Relaxed crystal structures

La2MoO6 (I41/acd), relaxed in r2SCAN+rVV10:
{"group": "I4_1/acd", "origin": 2, "cell": {"a": 5.77, "c": 32.026}, "sites": [["La", "16d", 0, 0.25, 0.0387], ["Mo", "8a", 0, 0.25, 0.375], ["O", "16e", 0.2442, 0, 0.25], ["O", "32g", 0.1678, 0.0807, 0.8397]]}

Sc2MoO6 (P42/mnm), relaxed in r2SCAN+rVV10:
{"group": "P4_2/mnm", "cell": {"a": 4.739, "c": 9.297}, "sites": [["Sc", "4e", 0, 0, 0.3332], ["Mo", "2a", 0, 0, 0], ["O", "4f", 0.2876, 0.2876, 0], ["O", "8j", 0.3098, 0.3098, 0.347]]}

Sc2MoO6 (P321), relaxed in r2SCAN+rVV10:
{"group": "P321", "cell": {"a": 8.695, "c": 4.754}, "sites": [["Sc", "3e", 0.3671, 0, 0], ["Sc", "3f", 0.7033, 0, 0.5], ["Mo", "1a", 0, 0, 0], ["Mo", "2d", "1/3", "2/3", 0.4991], ["O", "6g", 0.1223, 0.9131, 0.7761], ["O", "6g", 0.4183, 0.5428, 0.7251], ["O", "6g", 0.2332, 0.7764, 0.2726]]}

MgNb2O6 (P42/mnm), relaxed in r2SCAN+rVV10:
{"group": "P4_2/mnm", "cell": {"a": 4.714, "c": 9.173}, "sites": [["Mg", "2a", 0, 0, 0], ["Nb", "4e", 0, 0, 0.3324], ["O", "4f", 0.31, 0.31, 0], ["O", "8j", 0.2981, 0.2981, 0.3252]]}

MgTa2O6 (P42/mnm), relaxed in r2SCAN+rVV10:
{"group": "P4_2/mnm", "cell": {"a": 4.71, "c": 9.177}, "sites": [["Mg", "2a", 0, 0, 0], ["Ta", "4e", 0, 0, 0.3323], ["O", "4f", 0.3099, 0.3099, 0], ["O", "8j", 0.2979, 0.2979, 0.3248]]}
